Relaxed point defects in C3H2NI (P-1)

Each is one defect in a periodic cell, named by the atoms that it adds and removes. Nearby atoms may have rearranged, and its site needn't be the most stable one. Unless it was free, the lattice is the bulk crystal's, which may come from another functional.

Te in place of one I atom (C30H20I9N10Te, charge -1), loosely relaxed in r2SCAN+rVV10:
70
Lattice="-5.8954 3.961 7.1888 -6.9953 2.721 -6.9676 -8.223 -7.3278 -0.0356" pbc="T T T"
N -7.675 1.865 -6.159
C -7.568 3.134 -5.759
H -12.235 -3.873 -5.078
I -12.994 -0.299 -4.759
I -8.743 -0.21 -4.753
H -8.045 3.411 -4.823
C -13.676 -1.892 -3.755
C -9.471 -1.844 -3.828
C -9.881 -2.851 -3.272
C -14.095 -2.899 -3.18
C -10.219 4.199 -3.058
I -10.606 -4.455 -2.299
Te -6.562 2.773 -2.174
I -10.883 2.566 -2.098
H -11.577 -1.125 -1.944
H -7.323 -1.081 -1.873
H -15.62 -1.234 -1.843
C -3.494 -0.427 -1.12
C -16.19 -0.926 -0.968
C -12.087 -0.817 -1.036
C -7.857 -0.752 -0.985
N -3.417 0.861 -0.778
N -11.964 0.457 -0.656
H -12.99 -2.746 -0.628
H -4.317 -2.369 -0.644
N -16.146 0.358 -0.6
N -7.721 0.525 -0.627
H -8.747 -2.672 -0.534
H -8.721 4.434 -0.503
C -4.249 -1.319 -0.371
H -13.038 4.437 -0.415
C -12.845 -1.719 -0.295
C -16.93 -1.85 -0.236
C -8.641 -1.629 -0.248
C -12.951 5.473 -0.1
C -4.101 1.266 0.292
C -8.072 -5.998 0.414
H -12.277 -5.009 0.515
C -16.831 0.713 0.495
C -12.591 0.832 0.463
C -8.38 0.929 0.46
H -7.985 -4.963 0.73
N -4.916 -0.921 0.714
H -8.277 1.974 0.742
N -13.461 -1.344 0.83
N -9.29 -1.224 0.846
H -16.791 1.756 0.793
H -12.501 1.872 0.765
N -17.619 -1.492 0.852
C -4.838 0.366 1.053
C -17.57 -0.208 1.227
C -13.334 -0.069 1.215
C -9.163 0.057 1.204
H -5.378 0.687 1.94
H -13.84 0.238 2.126
H -9.696 0.384 2.094
I -14.522 -3.392 2.337
I -10.337 -3.243 2.315
I -10.463 3.796 2.354
C -11.054 -4.843 3.306
C -11.174 2.204 3.369
C -6.965 2.335 3.385
C -7.377 1.331 3.946
C -11.586 1.212 3.951
I -8.097 -0.294 4.933
I -12.297 -0.365 4.976
H -12.932 -3.957 5.171
H -8.837 3.21 5.19
C -13.445 -3.663 6.083
N -13.348 -2.388 6.472

Te in place of one I atom (C30H20I9N10Te, charge +1), loosely relaxed in r2SCAN+rVV10:
70
Lattice="-5.8954 3.961 7.1888 -6.9953 2.721 -6.9676 -8.223 -7.3278 -0.0356" pbc="T T T"
N -7.706 1.731 -6.435
C -7.674 3.035 -6.144
H -8.29 3.37 -5.316
H -12.34 -3.528 -5.034
I -8.815 -0.249 -4.814
I -13.02 -0.243 -4.737
C -13.858 -1.812 -3.774
C -9.556 -1.816 -3.777
C -17.501 -2.501 -3.471
C -14.358 -2.811 -3.266
C -10.007 -2.805 -3.217
C -9.075 3.742 -2.813
Te -7.106 2.965 -2.394
I -10.749 -4.434 -2.267
H -11.422 -0.803 -2.01
I -10.591 2.366 -1.894
H -7.4 -1.2 -1.73
H -15.611 -1.143 -1.608
C -11.968 -0.533 -1.11
C -3.621 -0.443 -1.125
C -7.947 -0.913 -0.835
C -16.208 -0.788 -0.77
N -3.603 0.852 -0.801
H -12.715 -2.511 -0.692
N -11.935 0.741 -0.706
H -4.324 -2.421 -0.61
H -8.753 -2.885 -0.459
N -16.165 0.52 -0.497
H -12.874 4.231 -0.521
C -12.673 -1.476 -0.364
N -7.872 0.361 -0.44
C -4.289 -1.371 -0.332
C -12.856 5.289 -0.277
H -16.994 -2.725 -0.21
C -8.7 -1.851 -0.13
C -16.969 -1.659 0
C -8.127 -6.122 0.058
H -8.091 -5.065 0.31
C -4.24 1.214 0.317
C -12.571 1.089 0.416
H -12.454 -5.057 0.538
C -16.887 0.949 0.54
C -8.558 0.692 0.659
H -12.517 2.125 0.734
N -13.316 -1.144 0.758
N -4.912 -1.004 0.788
H -16.851 2.01 0.769
N -9.381 -1.516 0.971
N -17.69 -1.228 1.038
H -8.512 1.727 0.989
C -4.89 0.289 1.126
C -13.264 0.132 1.151
C -17.651 0.078 1.31
C -9.313 -0.239 1.37
H -5.404 0.584 2.038
H -13.79 0.41 2.062
I -14.498 -3.332 2.283
H -9.86 0.047 2.264
I -10.331 -3.541 2.462
I -10.546 3.965 2.489
C -6.959 2.387 3.3
C -11.212 2.305 3.383
C -11.609 1.278 3.913
C -7.354 1.389 3.882
I -12.26 -0.399 4.805
I -8.047 -0.187 4.921
H -12.733 -4.207 5.058
H -8.989 3.217 5.161
C -13.321 -3.868 5.907
N -13.289 -2.569 6.207

Te in place of one I atom (C30H20I9N10Te, atomic moments summing to 0.6 μB), loosely relaxed in r2SCAN+rVV10:
70
Lattice="-5.8954 3.961 7.1888 -6.9953 2.721 -6.9676 -8.223 -7.3278 -0.0356" pbc="T T T"
N -7.744 1.821 -6.234
C -7.653 3.1 -5.856
H -12.24 -3.844 -5.078
H -8.185 3.399 -4.958
I -13.012 -0.269 -4.768
I -8.827 -0.245 -4.774
C -13.72 -1.871 -3.803
C -9.545 -1.851 -3.803
C -14.107 -2.904 -3.251
C -9.966 -2.853 -3.245
C -10.1 4.154 -3.056
I -10.647 -4.47 -2.258
Te -6.472 2.757 -2.267
I -10.809 2.554 -2.075
H -11.536 -1.079 -1.904
H -7.316 -1.055 -1.904
H -15.631 -1.208 -1.83
C -3.534 -0.456 -1.1
C -12.05 -0.774 -0.997
C -7.839 -0.724 -1.011
C -16.192 -0.909 -0.948
N -3.471 0.834 -0.76
N -7.703 0.557 -0.655
H -12.908 -2.711 -0.561
H -4.318 -2.408 -0.604
N -16.146 0.377 -0.589
N -11.935 0.503 -0.619
H -8.716 -2.645 -0.546
H -13.058 4.377 -0.456
H -8.736 4.45 -0.464
C -8.613 -1.602 -0.26
C -4.262 -1.357 -0.333
C -16.927 -1.831 -0.212
C -12.797 -1.676 -0.248
C -12.983 5.416 -0.149
C -8.132 -6.037 0.339
C -4.126 1.224 0.338
C -8.35 0.956 0.444
C -16.833 0.74 0.498
C -12.565 0.875 0.498
H -12.294 -5.053 0.571
H -8.056 -4.999 0.646
H -8.242 1.997 0.737
N -9.257 -1.199 0.839
N -4.917 -0.967 0.764
H -16.793 1.785 0.79
H -12.473 1.914 0.803
N -17.617 -1.468 0.872
N -13.423 -1.305 0.872
C -4.851 0.322 1.106
C -17.571 -0.181 1.231
C -13.308 -0.028 1.25
C -9.13 0.083 1.195
H -5.387 0.637 1.997
H -9.657 0.412 2.086
H -13.82 0.277 2.158
I -14.491 -3.378 2.339
I -10.279 -3.255 2.315
I -10.479 3.811 2.387
C -10.939 -4.886 3.307
C -11.184 2.222 3.397
C -6.96 2.331 3.365
C -7.37 1.328 3.93
C -11.595 1.226 3.973
I -8.075 -0.276 4.916
I -12.297 -0.374 4.962
H -12.929 -4.022 5.148
H -8.891 3.188 5.199
C -13.462 -3.721 6.046
N -13.373 -2.443 6.422

Te in place of one I atom (C30H20I9N10Te, charge +2, atomic moments summing to 0.6 μB), relaxed in r2SCAN+rVV10:
70
Lattice="-5.8954 3.961 7.1888 -6.9953 2.721 -6.9676 -8.223 -7.3278 -0.0356" pbc="T T T"
N -7.737 1.728 -6.272
C -7.772 3.026 -5.945
H -8.369 3.317 -5.083
H -11.997 -3.811 -5
I -8.858 -0.379 -4.726
I -13.323 -0.887 -4.42
C -9.526 -1.96 -3.683
C -13.976 -2.558 -3.555
C -10.069 4.298 -3.189
C -14.339 -3.645 -3.075
C -9.944 -2.946 -3.086
Te -6.223 1.719 -2.727
I -10.713 2.676 -2.197
I -10.65 -4.526 -2.087
H -15.784 -1.172 -1.968
H -7.209 -0.886 -2.007
H -11.306 -1.007 -1.855
C -7.709 -0.477 -1.129
C -16.259 -0.866 -1.041
C -11.886 -0.676 -0.997
N -7.609 0.833 -0.889
C -3.702 -0.742 -0.813
N -16.154 0.416 -0.681
N -11.813 0.616 -0.66
H -17.055 -2.821 -0.572
H -12.725 -2.619 -0.544
H -8.527 -2.354 -0.468
N -3.7 0.549 -0.463
H -4.427 -2.732 -0.404
H -12.888 4.309 -0.443
C -16.955 -1.784 -0.262
C -12.667 -1.568 -0.268
C -8.436 -1.291 -0.265
C -12.911 5.358 -0.159
C -4.429 -1.691 -0.094
C -8.306 -6.072 0.245
C -8.19 1.347 0.197
C -12.517 1.009 0.405
H -8.071 2.407 0.396
H -8.348 -5.019 0.513
C -16.745 0.773 0.462
C -4.42 0.878 0.616
H -12.468 2.06 0.678
N -13.362 -1.174 0.803
N -9.045 -0.799 0.815
H -16.666 1.815 0.761
N -17.538 -1.425 0.885
H -4.426 1.923 0.919
N -5.156 -1.364 0.982
C -8.913 0.509 1.048
C -13.286 0.114 1.144
C -17.43 -0.145 1.251
C -5.143 -0.073 1.339
H -9.396 0.912 1.934
H -13.848 0.436 2.018
H -5.723 0.22 2.21
I -14.461 -3.221 2.296
I -10.331 -3.054 2.292
I -10.375 3.902 2.384
C -10.931 -4.725 3.182
C -6.951 2.498 3.304
C -11.174 2.361 3.42
C -7.367 1.494 3.869
C -11.613 1.358 3.974
I -8.041 -0.145 4.801
I -12.342 -0.274 4.905
H -12.861 -4.023 5.157
H -9.009 2.932 5.506
C -13.444 -3.737 6.03
N -13.469 -2.443 6.364

Te in place of one I atom (C30H20I9N10Te, charge +3), loosely relaxed in r2SCAN+rVV10:
70
Lattice="-5.8954 3.961 7.1888 -6.9953 2.721 -6.9676 -8.223 -7.3278 -0.0356" pbc="T T T"
N -7.517 1.881 -6.412
H -8.29 3.473 -5.316
H -12.206 -3.993 -5.077
I -8.597 -0.086 -4.959
I -13.54 -1.334 -4.134
C -9.347 -1.619 -3.893
C -9.788 -2.61 -3.318
C -14.251 -2.958 -3.23
C -9.885 4.305 -3.203
C -14.624 -4.031 -2.721
Te -6.187 1.328 -2.69
I -10.52 -4.19 -2.394
I -10.548 2.708 -2.182
H -7.276 -1.204 -2.003
H -15.512 -0.606 -1.939
H -11.119 -0.924 -1.843
H -3.724 -1.105 -1.469
C -7.72 -0.691 -1.152
C -11.732 -0.598 -1.005
C -16.085 -0.477 -1.026
N -7.522 0.631 -1.027
H -16.644 -2.557 -0.836
N -11.7 0.702 -0.69
H -12.536 -2.555 -0.537
C -4.256 -0.976 -0.53
N -16.155 0.756 -0.517
H -12.542 4.435 -0.479
C -16.714 -1.558 -0.414
H -4.66 -3.077 -0.258
H -8.639 -2.426 -0.292
C -12.513 -1.497 -0.287
C -12.653 5.495 -0.265
C -8.471 -1.356 -0.195
N -4.432 0.266 -0.07
C -8.253 -5.911 -0.018
C -8.032 1.294 0.019
H -7.83 2.357 0.105
H -8.368 -4.849 0.187
C -4.768 -2.078 0.155
C -12.458 1.1 0.334
C -16.87 0.91 0.601
H -12.442 2.157 0.587
N -17.427 -1.395 0.704
N -13.263 -1.096 0.745
C -8.887 -6.861 0.776
N -9.009 -0.726 0.851
C -8.783 0.586 0.959
H -16.921 1.903 1.035
C -13.242 0.202 1.056
C -5.059 0.4 1.1
C -17.514 -0.162 1.207
N -5.446 -1.947 1.3
H -5.183 1.403 1.5
C -5.564 -0.708 1.787
H -9.207 1.099 1.817
H -13.856 0.532 1.89
I -10.219 3.927 2.139
I -14.352 -3.112 2.228
I -10.287 -2.985 2.333
H -6.087 -0.585 2.732
C -10.779 -4.706 3.165
C -11.05 2.415 3.207
C -6.866 2.662 3.299
C -11.521 1.423 3.76
C -7.31 1.704 3.93
I -12.282 -0.2 4.678
H -12.633 -3.884 5.027
I -8.038 0.17 4.988
C -13.252 -3.596 5.873
N -13.381 -2.292 6.13

O in place of one N atom (C30H20I10N9O, charge +1), relaxed in r2SCAN+rVV10:
70
Lattice="-5.8954 3.961 7.1888 -6.9953 2.721 -6.9676 -8.223 -7.3278 -0.0356" pbc="T T T"
N -7.727 1.828 -6.275
C -7.643 3.107 -5.9
H -12.153 -3.812 -5.013
H -8.184 3.409 -5.006
I -12.985 -0.304 -4.785
I -8.764 -0.152 -4.723
C -13.701 -1.892 -3.787
C -9.45 -1.721 -3.657
C -14.107 -2.894 -3.224
C -9.866 -2.732 -3.107
C -10.144 4.07 -3.028
I -6.542 2.804 -2.288
I -10.565 -4.392 -2.207
I -10.862 2.485 -2.019
H -15.702 -1.175 -1.864
H -11.549 -1.094 -1.83
H -7.213 -1.045 -1.784
C -3.482 -0.467 -1.157
C -16.231 -0.877 -0.962
C -12.08 -0.793 -0.929
C -7.811 -0.776 -0.917
N -3.399 0.815 -0.79
H -4.308 -2.417 -0.716
N -16.143 0.401 -0.583
O -7.703 0.508 -0.562
H -17.049 -2.829 -0.53
H -12.889 -2.747 -0.484
N -11.989 0.486 -0.55
H -13.038 4.379 -0.494
H -8.721 -2.649 -0.443
C -4.234 -1.375 -0.417
C -16.97 -1.79 -0.22
C -12.823 -1.703 -0.187
C -8.625 -1.601 -0.175
C -12.969 5.421 -0.192
C -8.124 -6.03 0.293
C -4.047 1.186 0.318
C -16.786 0.766 0.529
C -12.651 0.858 0.549
C -8.379 0.994 0.483
H -12.193 -5.099 0.583
H -8.05 -4.99 0.601
N -4.895 -0.999 0.683
H -8.206 2.049 0.662
H -16.713 1.806 0.834
H -12.582 1.9 0.849
N -17.615 -1.429 0.892
N -13.478 -1.335 0.918
N -9.315 -1.139 0.877
C -4.793 0.28 1.063
C -9.198 0.152 1.205
C -17.523 -0.15 1.272
C -13.399 -0.054 1.288
H -5.316 0.583 1.967
H -9.759 0.53 2.057
H -13.937 0.25 2.183
I -14.536 -3.442 2.276
I -10.362 -3.326 2.407
I -10.482 3.851 2.379
C -7.014 2.221 3.201
C -10.982 -4.97 3.338
C -11.207 2.265 3.394
C -7.419 1.211 3.764
C -11.621 1.268 3.969
I -8.106 -0.353 4.831
I -12.306 -0.353 4.95
H -12.92 -4.016 5.101
H -8.843 3.186 5.136
C -13.453 -3.714 5.999
N -13.366 -2.434 6.377

O in place of one N atom (C30H20I10N9O, charge -1), loosely relaxed in r2SCAN+rVV10:
70
Lattice="-5.8954 3.961 7.1888 -6.9953 2.721 -6.9676 -8.223 -7.3278 -0.0356" pbc="T T T"
N -7.737 1.835 -6.231
C -7.696 3.134 -5.911
H -12.204 -3.749 -5.094
H -8.275 3.465 -5.051
I -13.057 -0.363 -4.769
I -8.829 -0.264 -4.743
C -9.529 -1.885 -3.809
C -13.728 -1.978 -3.739
C -9.946 -2.896 -3.267
C -14.134 -2.97 -3.154
C -10.1 4.22 -3.094
I -10.638 -4.501 -2.251
I -6.61 2.781 -2.13
I -10.77 2.614 -2.048
H -15.674 -1.16 -1.878
H -11.151 -1.019 -1.702
H -7.01 -0.993 -1.67
C -3.52 -0.496 -1.064
C -16.211 -0.852 -0.985
C -7.689 -0.764 -0.86
C -11.793 -0.712 -0.88
H -8.542 -2.655 -0.654
N -3.48 0.799 -0.71
H -4.298 -2.457 -0.634
N -16.148 0.437 -0.637
N -11.844 0.594 -0.582
H -16.993 -2.81 -0.516
H -12.532 -2.691 -0.455
O -7.613 0.583 -0.457
H -12.965 4.352 -0.375
C -8.538 -1.634 -0.286
C -4.271 -1.411 -0.344
C -16.941 -1.764 -0.231
C -12.562 -1.64 -0.186
C -12.931 5.405 -0.11
C -8.174 -6.018 0.268
C -4.207 1.16 0.352
H -8.144 -4.964 0.531
C -16.818 0.809 0.458
C -12.626 0.944 0.452
C -8.518 0.893 0.569
N -9.429 -1.336 0.72
N -5 -1.05 0.72
H -16.768 1.855 0.745
H -12.653 1.996 0.718
H -4.168 2.203 0.652
N -13.357 -1.287 0.825
N -17.612 -1.391 0.862
H -8.441 1.926 0.873
C -9.339 -0.017 1.12
C -4.971 0.244 1.064
C -17.552 -0.1 1.209
C -13.368 0.019 1.16
H -10.002 0.312 1.917
H -5.562 0.553 1.924
H -13.997 0.32 1.995
I -10.242 -3.194 2.152
I -14.431 -3.314 2.299
I -10.477 3.871 2.396
C -10.938 -4.828 3.244
C -11.181 2.266 3.384
C -6.914 2.43 3.36
C -11.599 1.263 3.939
C -7.333 1.429 3.919
I -12.286 -0.366 4.896
I -8.046 -0.197 4.868
H -12.84 -4.074 5.202
H -8.828 3.158 5.263
C -13.412 -3.747 6.068
N -13.365 -2.449 6.391

O in place of one N atom (C30H20I10N9O, atomic moments summing to 0.7 μB), loosely relaxed in r2SCAN+rVV10:
70
Lattice="-5.8954 3.961 7.1888 -6.9953 2.721 -6.9676 -8.223 -7.3278 -0.0356" pbc="T T T"
N -7.728 1.848 -6.246
C -7.656 3.135 -5.894
H -12.168 -3.8 -5.038
H -8.208 3.45 -5.011
I -13.008 -0.32 -4.756
I -8.793 -0.225 -4.77
C -13.712 -1.936 -3.765
C -9.509 -1.846 -3.808
C -9.921 -2.852 -3.252
C -14.127 -2.937 -3.201
C -10.147 4.153 -3.064
I -10.61 -4.464 -2.258
I -6.601 2.79 -2.23
I -10.837 2.55 -2.06
H -15.722 -1.191 -1.883
H -11.457 -1.078 -1.86
H -7.256 -1.051 -1.822
C -3.533 -0.462 -1.106
C -16.244 -0.889 -0.979
C -12.003 -0.774 -0.97
C -7.835 -0.792 -0.945
H -4.343 -2.412 -0.652
N -3.451 0.82 -0.739
N -16.151 0.39 -0.607
N -11.931 0.508 -0.604
O -7.697 0.529 -0.578
H -12.804 -2.731 -0.525
H -8.697 -2.667 -0.536
H -8.84 4.49 -0.493
C -4.273 -1.369 -0.356
H -13.017 4.382 -0.435
C -16.983 -1.797 -0.229
C -12.747 -1.687 -0.231
C -8.619 -1.629 -0.226
C -12.956 5.428 -0.149
C -8.132 -6.012 0.293
C -4.1 1.193 0.368
C -16.798 0.762 0.501
C -12.595 0.874 0.495
C -8.416 0.93 0.528
H -12.246 -5.093 0.632
H -8.069 -4.966 0.579
N -4.926 -0.997 0.749
H -16.721 1.804 0.8
H -12.533 1.916 0.794
H -8.273 1.976 0.764
N -17.627 -1.425 0.88
N -13.417 -1.319 0.864
N -9.328 -1.246 0.869
C -4.84 0.285 1.116
C -13.341 -0.037 1.234
C -9.191 0.061 1.22
C -17.538 -0.145 1.25
H -5.37 0.59 2.014
H -13.887 0.266 2.124
H -9.741 0.416 2.087
I -14.49 -3.366 2.324
I -10.292 -3.258 2.302
I -10.49 3.858 2.393
C -10.975 -4.89 3.299
C -11.193 2.254 3.39
C -6.947 2.349 3.369
C -7.356 1.348 3.937
C -11.602 1.253 3.959
I -12.292 -0.362 4.94
I -8.081 -0.268 4.908
H -12.893 -4.031 5.147
H -8.895 3.193 5.187
C -13.436 -3.718 6.035
N -13.358 -2.432 6.39

O in place of one N atom (C30H20I10N9O, charge +1), loosely relaxed in HSE06:
70
Lattice="-5.8954 3.961 7.1888 -6.9953 2.721 -6.9676 -8.223 -7.3278 -0.0356" pbc="T T T"
N -7.677 1.806 -6.269
C -7.64 3.079 -5.893
H -12.158 -3.855 -5.007
H -8.174 3.353 -4.99
I -12.974 -0.304 -4.792
I -8.74 -0.177 -4.723
C -13.706 -1.871 -3.799
C -9.45 -1.733 -3.674
C -14.108 -2.866 -3.236
C -9.866 -2.729 -3.114
C -10.143 4.066 -3.013
I -6.518 2.825 -2.32
I -10.572 -4.371 -2.197
I -10.871 2.484 -2.029
H -15.717 -1.132 -1.865
H -11.551 -1.099 -1.834
H -7.223 -1.041 -1.791
C -3.485 -0.428 -1.155
C -16.241 -0.853 -0.959
C -12.079 -0.796 -0.936
C -7.813 -0.774 -0.92
N -3.432 0.846 -0.784
H -4.259 -2.391 -0.729
N -16.183 0.417 -0.577
N -11.992 0.476 -0.56
O -7.72 0.497 -0.566
H -16.995 -2.825 -0.531
H -12.876 -2.742 -0.494
H -12.955 4.393 -0.499
H -8.697 -2.652 -0.436
C -4.211 -1.353 -0.419
C -16.943 -1.79 -0.216
C -12.814 -1.704 -0.191
C -8.607 -1.606 -0.169
C -12.927 5.433 -0.192
C -8.172 -6.028 0.299
C -4.082 1.193 0.322
C -16.824 0.758 0.536
C -12.652 0.843 0.533
C -8.381 0.975 0.474
H -12.256 -5.097 0.597
H -8.139 -4.991 0.614
N -4.876 -1.006 0.679
H -8.215 2.028 0.658
H -12.591 1.882 0.837
N -17.584 -1.449 0.895
N -13.464 -1.35 0.912
N -9.284 -1.154 0.883
H -16.778 1.795 0.85
C -4.798 0.266 1.061
C -9.179 0.129 1.209
C -17.528 -0.178 1.278
C -13.39 -0.073 1.27
H -5.321 0.553 1.967
H -9.731 0.501 2.066
H -13.925 0.233 2.161
I -14.539 -3.458 2.273
I -10.378 -3.342 2.42
I -10.465 3.829 2.376
C -7.007 2.223 3.22
C -10.99 -4.981 3.35
C -11.197 2.247 3.384
C -7.412 1.229 3.794
C -11.618 1.269 3.97
I -8.117 -0.326 4.847
I -12.333 -0.324 4.961
H -12.931 -3.95 5.094
H -8.843 3.24 5.14
C -13.459 -3.673 5.998
N -13.421 -2.4 6.377

O in place of one N atom (C30H20I10N9O, atomic moments summing to 0.6 μB), loosely relaxed in HSE06:
70
Lattice="-5.8954 3.961 7.1888 -6.9953 2.721 -6.9676 -8.223 -7.3278 -0.0356" pbc="T T T"
N -7.672 1.799 -6.231
C -7.653 3.08 -5.876
H -12.181 -3.836 -5.035
H -8.199 3.366 -4.985
I -8.783 -0.282 -4.772
I -13.021 -0.351 -4.732
C -13.728 -1.948 -3.757
C -9.507 -1.88 -3.812
C -14.138 -2.941 -3.194
C -9.927 -2.869 -3.248
C -10.129 4.177 -3.072
I -10.631 -4.455 -2.256
I -6.593 2.78 -2.233
I -10.817 2.569 -2.098
H -15.72 -1.135 -1.872
H -11.459 -1.094 -1.878
H -7.299 -1.013 -1.857
C -3.555 -0.459 -1.08
C -16.246 -0.85 -0.968
C -11.998 -0.78 -0.991
C -7.851 -0.753 -0.966
N -3.506 0.82 -0.724
H -8.689 -2.63 -0.553
H -4.296 -2.427 -0.624
N -16.2 0.427 -0.603
N -11.926 0.499 -0.64
O -7.715 0.556 -0.609
H -16.978 -2.825 -0.515
H -12.792 -2.725 -0.53
H -12.918 4.372 -0.432
C -4.26 -1.384 -0.328
C -16.939 -1.784 -0.215
C -12.734 -1.683 -0.24
C -8.609 -1.599 -0.235
C -12.904 5.415 -0.14
C -8.187 -6.03 0.308
C -4.157 1.175 0.379
C -16.852 0.771 0.502
C -12.578 0.87 0.456
C -8.403 0.949 0.502
H -12.333 -5.113 0.643
H -8.171 -4.988 0.603
H -12.515 1.911 0.749
H -8.267 1.992 0.736
N -4.916 -1.03 0.772
H -16.822 1.812 0.802
N -17.588 -1.44 0.891
N -13.391 -1.315 0.854
N -9.286 -1.23 0.879
C -4.864 0.249 1.131
C -13.312 -0.035 1.205
C -9.153 0.076 1.211
C -17.547 -0.163 1.254
H -5.397 0.545 2.027
H -13.848 0.278 2.095
H -9.682 0.433 2.086
I -14.477 -3.372 2.333
I -10.289 -3.244 2.31
I -10.462 3.821 2.402
C -10.959 -4.875 3.289
C -11.187 2.239 3.392
C -6.942 2.361 3.366
C -7.352 1.373 3.94
C -11.606 1.255 3.966
I -12.319 -0.34 4.942
I -8.078 -0.223 4.905
H -12.905 -3.977 5.146
H -8.917 3.207 5.213
C -13.443 -3.692 6.042
N -13.418 -2.412 6.399

O in place of one N atom (C30H20I10N9O, charge -1), loosely relaxed in HSE06:
70
Lattice="-5.8954 3.961 7.1888 -6.9953 2.721 -6.9676 -8.223 -7.3278 -0.0356" pbc="T T T"
N -7.681 1.816 -6.21
C -7.656 3.105 -5.881
H -12.159 -3.775 -5.069
H -8.212 3.416 -5.004
I -13.055 -0.429 -4.702
I -8.806 -0.299 -4.726
C -9.532 -1.916 -3.812
C -13.732 -2.023 -3.689
C -9.957 -2.914 -3.268
C -14.145 -3.005 -3.108
C -10.085 4.27 -3.12
I -10.661 -4.495 -2.269
I -10.752 2.674 -2.098
I -6.629 2.745 -2.093
H -15.754 -1.109 -1.927
H -11.178 -1.012 -1.728
H -7.056 -0.977 -1.711
C -16.261 -0.815 -1.016
C -3.557 -0.501 -1.046
C -7.714 -0.75 -0.888
C -11.813 -0.698 -0.907
H -8.532 -2.64 -0.696
N -16.223 0.467 -0.671
N -3.533 0.785 -0.7
H -4.252 -2.479 -0.579
N -11.881 0.6 -0.631
H -16.959 -2.792 -0.517
O -7.629 0.587 -0.479
H -12.506 -2.68 -0.44
H -12.919 4.37 -0.387
C -8.536 -1.629 -0.307
C -4.249 -1.434 -0.295
C -16.932 -1.746 -0.236
C -12.554 -1.627 -0.19
C -12.903 5.417 -0.108
C -8.183 -6.022 0.289
C -16.859 0.817 0.441
C -12.652 0.959 0.396
C -4.214 1.133 0.386
H -8.172 -4.974 0.563
C -8.513 0.87 0.57
H -12.696 2.012 0.647
N -9.413 -1.358 0.721
H -16.833 1.861 0.731
H -4.187 2.174 0.684
N -13.332 -1.265 0.818
N -4.933 -1.082 0.789
N -17.568 -1.394 0.875
H -8.455 1.898 0.891
C -13.369 0.035 1.126
C -9.312 -0.044 1.128
C -4.927 0.203 1.127
C -17.534 -0.11 1.216
H -9.945 0.273 1.949
H -13.99 0.34 1.96
H -5.497 0.503 1.998
I -10.198 -3.157 2.107
I -14.415 -3.307 2.313
I -10.457 3.848 2.402
C -10.912 -4.791 3.216
C -11.176 2.254 3.367
C -6.904 2.447 3.358
C -11.598 1.265 3.927
C -7.329 1.457 3.916
I -8.064 -0.154 4.835
I -12.296 -0.343 4.881
H -12.881 -4.017 5.177
H -8.904 3.169 5.255
C -13.43 -3.711 6.061
N -13.403 -2.425 6.392
